Relaxed structures: Fd-3m LaNi2(110) on R-3m NaInSe2(01-12)

3 cells of LaNi2(110) on 4 of NaInSe2(01-12), with [001] along [01-1-1]; the film is strained by +3.1% and −0.1% in the plane and −1.5% along its normal. The learned potential PET-MAD placed the film on the substrate, for up to three pairs of terminations. DFT then relaxed up to 6 Å on each side of the interface, with the rest of the substrate held and the rest of the film rigid, and the same atoms of each slab alone.

The interface (28 In, 30 La, 28 Na, 60 Ni and 56 Se atoms), relaxed in r2SCAN+rVV10:
202
Lattice="0 7.27 0 -15.918 0 0 0 0 50.4" pbc="T T F"
Se -15.892 5.424 7.349
Se -11.913 5.424 7.349
Se -7.933 5.424 7.349
Se -3.954 5.424 7.349
In -13.907 4.713 8.911
In -9.927 4.713 8.911
In -5.948 4.713 8.911
In -1.968 4.713 8.911
Na -15.91 0.602 8.956
Na -11.93 0.602 8.956
Na -7.951 0.602 8.956
Na -3.971 0.602 8.956
Se -11.944 3.268 10.392
Se -7.964 3.268 10.392
Se -3.985 3.268 10.392
Se -0.005 3.268 10.392
Se -13.923 6.663 10.756
Se -9.943 6.663 10.756
Se -5.964 6.663 10.756
Se -1.984 6.663 10.756
Na -13.927 1.908 12.195
Na -9.947 1.908 12.195
Na -5.968 1.908 12.195
Na -1.988 1.908 12.195
In -15.916 5.431 12.221
In -11.937 5.431 12.221
In -7.957 5.431 12.221
In -3.978 5.431 12.221
Se -13.928 4.356 13.79
Se -9.949 4.356 13.79
Se -5.969 4.356 13.79
Se -1.99 4.356 13.79
Se -11.938 0.382 13.903
Se -7.959 0.382 13.903
Se -3.98 0.382 13.903
Se 0 0.382 13.903
Na -11.938 2.913 15.482
Na -7.959 2.913 15.482
Na -3.98 2.913 15.482
Na 0 2.913 15.482
In -13.928 6.548 15.482
In -9.949 6.548 15.482
In -5.969 6.548 15.482
In -1.99 6.548 15.482
Se -11.938 5.445 17.06
Se -7.959 5.445 17.06
Se -3.98 5.445 17.06
Se 0 5.445 17.06
Se -13.928 1.471 17.173
Se -9.949 1.471 17.173
Se -5.969 1.471 17.173
Se -1.99 1.471 17.173
In -11.938 0.367 18.751
In -7.959 0.367 18.751
In -3.98 0.367 18.751
In 0 0.367 18.751
Na -13.928 4.003 18.751
Na -9.949 4.003 18.751
Na -5.969 4.003 18.751
Na -1.99 4.003 18.751
Se -13.928 6.534 20.33
Se -9.949 6.534 20.33
Se -5.969 6.534 20.33
Se -1.99 6.534 20.33
Se -11.938 2.56 20.442
Se -7.959 2.56 20.442
Se -3.98 2.56 20.442
Se 0 2.56 20.442
In -13.928 1.457 22.021
In -9.949 1.457 22.021
In -5.969 1.457 22.021
In -1.99 1.457 22.021
Na -11.938 5.092 22.021
Na -7.959 5.092 22.021
Na -3.98 5.092 22.021
Na 0 5.092 22.021
Se -11.938 0.353 23.599
Se -7.959 0.353 23.599
Se -3.98 0.353 23.599
Se 0 0.353 23.599
Se -13.928 3.65 23.712
Se -9.949 3.65 23.712
Se -5.969 3.65 23.712
Se -1.99 3.65 23.712
In -7.909 2.547 25.234
In -3.902 2.531 25.285
In -0.033 2.538 25.277
In -11.989 2.554 25.266
Na -5.984 6.049 25.278
Na -13.912 6.153 25.322
Na -2.038 6.195 25.319
Na -9.96 6.038 25.4
Se -5.858 1.247 26.694
Se -9.924 1.415 26.719
Se -14.02 1.415 26.883
Se -0.033 4.824 26.929
Se -1.949 1.417 26.954
Se -4.05 4.688 27.028
Se -7.884 4.677 27.357
Se -12.008 4.778 27.372
Na -11.932 0.298 28.293
Na -7.839 0.251 28.26
In -5.757 3.163 28.589
In -9.957 3.299 28.597
In -14.287 3.505 28.621
In -1.965 3.65 28.603
Na -3.814 7.132 28.678
Na -15.866 7.118 28.901
Se -9.816 6.901 30.039
La -7.818 4.883 30.624
La -12.054 4.979 30.637
Se -12.977 0.756 31.021
Se -4.856 5.315 30.987
Se -1.989 0.944 31.056
La -5.379 2.126 31.861
La -15.118 2.586 31.945
La -2.251 4 31.908
La -9.938 2.091 31.955
Ni -14.268 6.415 32.15
Ni -0.83 6.523 32.236
Ni -8.792 6.711 32.32
Ni -6.232 6.745 32.257
Ni -11.254 6.758 32.32
Ni -3.541 6.806 32.259
Ni -10.123 4.658 33.322
Ni -12.77 1.188 33.399
Ni -2.162 1.252 33.407
Ni -15.502 4.754 33.412
Ni -4.786 4.753 33.355
Ni -7.491 1.171 33.462
La -12.758 5.357 34.31
La -7.488 5.332 34.35
Ni -11.426 2.86 34.547
Ni -3.511 2.976 34.531
La -15.358 0.246 34.559
Ni -14.138 2.898 34.599
Ni -8.845 2.868 34.574
Ni -6.11 2.905 34.554
Ni -0.868 2.977 34.579
La -4.879 0.253 34.663
La -2.176 5.716 34.659
La -10.096 0.103 34.789
Ni -12.785 1.079 35.856
Ni -7.475 1.127 35.914
Ni -2.171 1.164 35.86
Ni -10.139 4.708 35.886
Ni -15.436 4.764 35.893
Ni -4.83 4.768 35.855
La -15.442 2.082 37.134
La -10.136 2.082 37.134
La -4.83 2.082 37.134
La -12.789 3.845 37.134
La -7.483 3.845 37.134
La -2.177 3.845 37.134
Ni -14.114 6.594 37.134
Ni -11.466 6.605 37.134
Ni -8.808 6.594 37.134
Ni -6.16 6.605 37.134
Ni -3.502 6.594 37.134
Ni -0.854 6.605 37.134
Ni -12.791 1.147 38.401
Ni -7.485 1.147 38.401
Ni -2.179 1.147 38.401
Ni -15.444 4.782 38.401
Ni -10.138 4.782 38.401
Ni -4.832 4.782 38.401
La -15.442 0.31 39.713
La -10.136 0.31 39.713
La -4.83 0.31 39.713
Ni -14.121 2.966 39.709
Ni -11.465 2.964 39.709
Ni -8.815 2.966 39.709
Ni -6.159 2.964 39.709
Ni -3.509 2.966 39.709
Ni -0.853 2.964 39.709
La -12.787 5.613 39.714
La -7.481 5.613 39.714
La -2.175 5.613 39.714
Ni -12.792 1.252 40.823
Ni -7.486 1.252 40.823
Ni -2.18 1.252 40.823
Ni -15.444 4.677 40.827
Ni -10.138 4.677 40.827
Ni -4.832 4.677 40.827
Ni -14.115 6.604 42.032
Ni -11.467 6.604 42.033
Ni -8.809 6.604 42.032
Ni -6.161 6.604 42.033
Ni -3.503 6.604 42.032
Ni -0.855 6.604 42.033
La -15.44 1.784 42.854
La -10.134 1.784 42.854
La -4.828 1.784 42.854
La -12.788 4.158 42.861
La -7.482 4.158 42.861
La -2.176 4.158 42.861
Ni -12.784 1.125 43.077
Ni -7.478 1.125 43.077
Ni -2.172 1.125 43.077
Ni -15.442 4.824 43.079
Ni -10.136 4.824 43.079
Ni -4.83 4.824 43.079

The strained slab of Fd-3m LaNi2(110) alone (30 La and 60 Ni atoms), relaxed in r2SCAN+rVV10:
90
Lattice="0 7.27 0 -15.918 0 0 0 0 25.6" pbc="T T F"
La -12.516 5.875 6.431
La -7.548 6.278 6.588
La -14.189 2.455 7.92
La -10.034 2.55 8.009
La -5.836 2.62 7.96
La -2.005 3.56 8.021
Ni -14.159 6.527 8.181
Ni -5.729 6.611 8.173
Ni -11.47 6.829 8.232
Ni -9.123 6.864 8.21
Ni -3.282 6.445 8.294
Ni -0.77 6.518 8.281
Ni -7.5 1.078 9.298
Ni -2.101 1.093 9.332
Ni -15.449 4.652 9.271
Ni -4.676 4.662 9.299
Ni -10.143 4.819 9.331
Ni -12.703 1.158 9.425
La -12.797 5.331 10.298
La -7.405 5.439 10.255
La -15.437 0.268 10.431
La -4.716 0.316 10.454
Ni -11.398 2.881 10.528
Ni -8.766 2.881 10.486
Ni -3.424 2.912 10.484
Ni -0.827 2.916 10.489
Ni -14.142 2.87 10.581
Ni -6.108 2.88 10.554
La -2.139 5.626 10.617
La -10.13 0.143 10.682
Ni -7.44 1.056 11.82
Ni -15.413 4.732 11.822
Ni -10.095 4.693 11.846
Ni -4.83 4.733 11.825
Ni -12.798 1.062 11.864
Ni -2.136 1.117 11.86
La -15.426 2.035 13.081
La -10.12 2.035 13.081
La -4.814 2.035 13.081
La -12.773 3.798 13.081
La -7.467 3.798 13.081
La -2.161 3.798 13.081
Ni -14.098 6.547 13.081
Ni -8.792 6.547 13.081
Ni -3.486 6.547 13.081
Ni -11.45 6.558 13.081
Ni -6.144 6.558 13.081
Ni -0.838 6.558 13.081
Ni -12.775 1.1 14.348
Ni -7.469 1.1 14.348
Ni -2.163 1.1 14.348
Ni -15.428 4.735 14.348
Ni -10.122 4.735 14.348
Ni -4.816 4.735 14.348
La -15.426 0.263 15.66
La -10.12 0.263 15.66
La -4.814 0.263 15.66
Ni -14.105 2.919 15.657
Ni -11.449 2.917 15.656
Ni -8.799 2.919 15.657
Ni -6.143 2.917 15.656
Ni -3.493 2.919 15.657
Ni -0.837 2.917 15.656
La -12.771 5.566 15.661
La -7.465 5.566 15.661
La -2.159 5.566 15.661
Ni -12.776 1.205 16.77
Ni -7.47 1.205 16.77
Ni -2.164 1.205 16.77
Ni -15.428 4.63 16.774
Ni -10.122 4.63 16.774
Ni -4.816 4.63 16.774
Ni -14.099 6.557 17.979
Ni -11.451 6.557 17.98
Ni -8.793 6.557 17.979
Ni -6.145 6.557 17.98
Ni -3.487 6.557 17.979
Ni -0.839 6.557 17.98
La -15.424 1.737 18.801
La -10.118 1.737 18.801
La -4.812 1.737 18.801
La -12.772 4.111 18.808
La -7.466 4.111 18.808
La -2.16 4.111 18.808
Ni -12.768 1.078 19.024
Ni -7.462 1.078 19.024
Ni -2.156 1.078 19.024
Ni -15.426 4.777 19.026
Ni -10.12 4.777 19.026
Ni -4.814 4.777 19.026

The interface (28 In, 30 La, 28 Na, 60 Ni and 56 Se atoms), relaxed in r2SCAN+rVV10:
202
Lattice="0 7.27 0 -15.918 0 0 0 0 50.4" pbc="T T F"
Se -15.892 5.424 7.525
Se -11.913 5.424 7.525
Se -7.933 5.424 7.525
Se -3.954 5.424 7.525
Na -15.91 0.602 9.133
Na -11.93 0.602 9.133
Na -7.951 0.602 9.133
Na -3.971 0.602 9.133
In -13.907 4.713 9.088
In -9.927 4.713 9.088
In -5.948 4.713 9.088
In -1.968 4.713 9.088
Se -11.944 3.268 10.568
Se -7.964 3.268 10.568
Se -3.985 3.268 10.568
Se -0.005 3.268 10.568
Se -13.923 6.663 10.932
Se -9.943 6.663 10.932
Se -5.964 6.663 10.932
Se -1.984 6.663 10.932
Na -13.927 1.908 12.371
Na -9.947 1.908 12.371
Na -5.968 1.908 12.371
Na -1.988 1.908 12.371
In -15.916 5.431 12.398
In -11.937 5.431 12.398
In -7.957 5.431 12.398
In -3.978 5.431 12.398
Se -13.928 4.356 13.967
Se -9.949 4.356 13.967
Se -5.969 4.356 13.967
Se -1.99 4.356 13.967
Se -11.938 0.382 14.08
Se -7.959 0.382 14.08
Se -3.98 0.382 14.08
Se 0 0.382 14.08
Na -11.938 2.913 15.658
Na -7.959 2.913 15.658
Na -3.98 2.913 15.658
Na 0 2.913 15.658
In -13.928 6.548 15.658
In -9.949 6.548 15.658
In -5.969 6.548 15.658
In -1.99 6.548 15.658
Se -11.938 5.445 17.237
Se -7.959 5.445 17.237
Se -3.98 5.445 17.237
Se 0 5.445 17.237
Se -13.928 1.471 17.349
Se -9.949 1.471 17.349
Se -5.969 1.471 17.349
Se -1.99 1.471 17.349
In -11.938 0.367 18.928
In -7.959 0.367 18.928
In -3.98 0.367 18.928
In 0 0.367 18.928
Na -13.928 4.003 18.928
Na -9.949 4.003 18.928
Na -5.969 4.003 18.928
Na -1.99 4.003 18.928
Se -13.928 6.534 20.506
Se -9.949 6.534 20.506
Se -5.969 6.534 20.506
Se -1.99 6.534 20.506
Se -11.938 2.56 20.619
Se -7.959 2.56 20.619
Se -3.98 2.56 20.619
Se 0 2.56 20.619
In -13.928 1.457 22.198
In -9.949 1.457 22.198
In -5.969 1.457 22.198
In -1.99 1.457 22.198
Na -11.938 5.092 22.198
Na -7.959 5.092 22.198
Na -3.98 5.092 22.198
Na 0 5.092 22.198
Se -11.938 0.353 23.776
Se -7.959 0.353 23.776
Se -3.98 0.353 23.776
Se 0 0.353 23.776
Se -13.928 3.65 23.889
Se -9.949 3.65 23.889
Se -5.969 3.65 23.889
Se -1.99 3.65 23.889
In -7.94 2.55 25.4
In -11.957 2.55 25.399
Na -13.989 6.183 25.426
Na -9.948 6.158 25.372
Na -5.906 6.184 25.427
In -3.97 2.538 25.525
In -0.01 2.538 25.524
Na -1.989 6.135 25.585
Se -9.948 1.532 26.934
Se -12.018 4.761 27.02
Se -7.874 4.76 27.02
Se -6.026 1.548 27.076
Se -1.989 1.464 27.148
Se -13.87 1.551 27.074
Se -15.86 4.644 27.375
Se -4.032 4.643 27.376
Na -11.852 7.193 28.144
Na -8.053 7.191 28.148
Na -15.602 7.162 28.438
Na -4.298 7.158 28.446
In -9.947 3.821 28.543
In -1.986 3.702 28.939
In -13.686 3.671 29.043
In -6.205 3.671 29.041
Se -11.815 1.088 30.519
Se -8.052 1.084 30.523
Se -15.891 1.714 30.465
Se -3.987 1.713 30.467
La -1.979 6.829 31.32
Ni -1.979 2.939 31.356
Ni -12.848 3.088 31.475
Ni -7.027 3.089 31.476
La -9.937 3.325 31.682
Ni -15.219 7.093 31.706
Ni -4.655 7.091 31.708
Ni -9.936 0.305 31.753
La -4.377 4.214 32.249
La -12.544 5.946 32.21
La -7.331 5.944 32.22
La -15.498 4.215 32.25
Ni -11.671 1.473 32.898
Ni -8.203 1.476 32.9
Ni -3.29 1.508 32.903
Ni -0.667 1.508 32.902
Ni -14.086 1.555 32.969
Ni -5.789 1.555 32.969
Ni -1.978 3.354 33.95
Ni -12.68 3.427 33.953
Ni -7.194 3.427 33.955
Ni -15.214 6.787 34.021
Ni -9.938 6.838 33.987
Ni -4.661 6.787 34.023
La -1.978 0.259 34.988
La -9.939 2.496 35.005
Ni -11.275 5.126 35.108
Ni -8.598 5.127 35.11
La -12.625 0.502 35.198
La -7.251 0.505 35.201
La -15.306 2.409 35.201
La -4.569 2.409 35.201
Ni -3.339 5.033 35.178
Ni -0.616 5.033 35.177
Ni -13.918 5.096 35.168
Ni -5.955 5.096 35.17
Ni -1.977 3.248 36.455
Ni -12.581 3.312 36.455
Ni -7.291 3.312 36.456
Ni -15.251 6.9 36.488
Ni -9.936 6.932 36.466
Ni -4.621 6.901 36.489
Ni -13.91 1.456 37.716
Ni -11.262 1.468 37.716
Ni -8.604 1.456 37.716
Ni -5.956 1.468 37.716
Ni -3.298 1.456 37.716
Ni -0.65 1.468 37.716
La -15.238 4.214 37.716
La -9.932 4.214 37.716
La -4.626 4.214 37.716
La -12.585 5.977 37.716
La -7.279 5.977 37.716
La -1.973 5.977 37.716
Ni -12.582 3.33 38.987
Ni -7.276 3.33 38.987
Ni -1.97 3.33 38.987
Ni -15.234 6.863 38.986
Ni -9.928 6.863 38.986
Ni -4.622 6.863 38.986
La -12.575 0.549 40.135
La -7.269 0.549 40.135
La -1.963 0.549 40.135
La -15.229 2.367 40.133
La -9.923 2.367 40.133
La -4.617 2.367 40.133
Ni -13.909 5.098 40.385
Ni -11.256 5.094 40.385
Ni -8.603 5.098 40.385
Ni -5.95 5.094 40.385
Ni -3.297 5.098 40.385
Ni -0.644 5.094 40.385
Ni -12.579 3.385 41.554
Ni -7.273 3.385 41.554
Ni -1.967 3.385 41.554
Ni -15.232 6.803 41.557
Ni -9.926 6.803 41.557
Ni -4.62 6.803 41.557
Ni -13.907 1.454 42.444
Ni -11.257 1.46 42.447
Ni -8.601 1.454 42.444
Ni -5.951 1.46 42.447
Ni -3.295 1.454 42.444
Ni -0.645 1.46 42.447
La -15.229 3.903 42.924
La -9.923 3.903 42.924
La -4.617 3.903 42.924
La -12.574 6.298 42.94
La -7.268 6.298 42.94
La -1.962 6.298 42.94

The strained slab of Fd-3m LaNi2(110) alone (30 La and 60 Ni atoms), relaxed in r2SCAN+rVV10:
90
Lattice="0 7.27 0 -15.918 0 0 0 0 25.6" pbc="T T F"
La -9.925 2.646 6.472
La -1.973 0.001 6.608
Ni -1.975 3.326 7.622
Ni -15.543 7.062 7.724
Ni -4.325 7.061 7.727
Ni -9.932 6.024 7.768
Ni -12.175 2.854 7.914
Ni -7.694 2.857 7.909
La -12.525 5.971 8.117
La -7.343 5.968 8.124
La -15.553 4.238 8.293
La -4.317 4.235 8.288
Ni -11.118 0.86 8.416
Ni -8.745 0.86 8.42
Ni -3.273 1.63 8.707
Ni -0.682 1.628 8.709
Ni -5.896 1.446 8.761
Ni -13.981 1.451 8.764
La -9.94 3.509 9.776
Ni -1.979 3.345 10.002
Ni -12.892 3.503 9.971
Ni -6.988 3.499 9.972
Ni -9.938 6.686 10.027
Ni -15.076 6.83 9.976
Ni -4.801 6.826 9.976
La -1.98 6.925 10.152
La -12.267 0.821 11.045
La -7.611 0.82 11.049
La -15.427 2.185 11.181
La -4.452 2.184 11.179
Ni -3.429 4.985 11.196
Ni -0.531 4.986 11.197
Ni -13.963 5.161 11.163
Ni -11.487 5.198 11.209
Ni -8.392 5.195 11.21
Ni -5.915 5.157 11.162
Ni -12.642 3.298 12.425
Ni -7.235 3.298 12.426
Ni -15.229 6.896 12.435
Ni -4.649 6.896 12.435
Ni -1.981 3.249 12.451
Ni -9.94 6.91 12.461
Ni -13.914 1.451 13.642
Ni -11.266 1.463 13.642
Ni -8.608 1.451 13.642
Ni -5.96 1.463 13.642
Ni -3.302 1.451 13.642
Ni -0.654 1.463 13.642
La -15.242 4.209 13.642
La -9.936 4.209 13.642
La -4.63 4.209 13.642
La -12.589 5.972 13.642
La -7.283 5.972 13.642
La -1.977 5.972 13.642
Ni -12.586 3.325 14.912
Ni -7.28 3.325 14.912
Ni -1.974 3.325 14.912
Ni -15.238 6.858 14.912
Ni -9.932 6.858 14.912
Ni -4.626 6.858 14.912
La -12.579 0.544 16.06
La -7.273 0.544 16.06
La -1.967 0.544 16.06
La -15.233 2.361 16.059
La -9.927 2.361 16.059
La -4.621 2.361 16.059
Ni -13.913 5.093 16.31
Ni -11.26 5.089 16.31
Ni -8.607 5.093 16.31
Ni -5.954 5.089 16.31
Ni -3.301 5.093 16.31
Ni -0.648 5.089 16.31
Ni -12.583 3.38 17.48
Ni -7.277 3.38 17.48
Ni -1.971 3.38 17.48
Ni -15.236 6.798 17.482
Ni -9.93 6.798 17.482
Ni -4.624 6.798 17.482
Ni -13.911 1.448 18.369
Ni -8.605 1.448 18.369
Ni -3.299 1.448 18.369
Ni -11.261 1.454 18.372
Ni -5.955 1.454 18.372
Ni -0.649 1.454 18.372
La -15.233 3.898 18.849
La -9.927 3.898 18.849
La -4.621 3.898 18.849
La -12.578 6.293 18.866
La -7.272 6.293 18.866
La -1.966 6.293 18.866
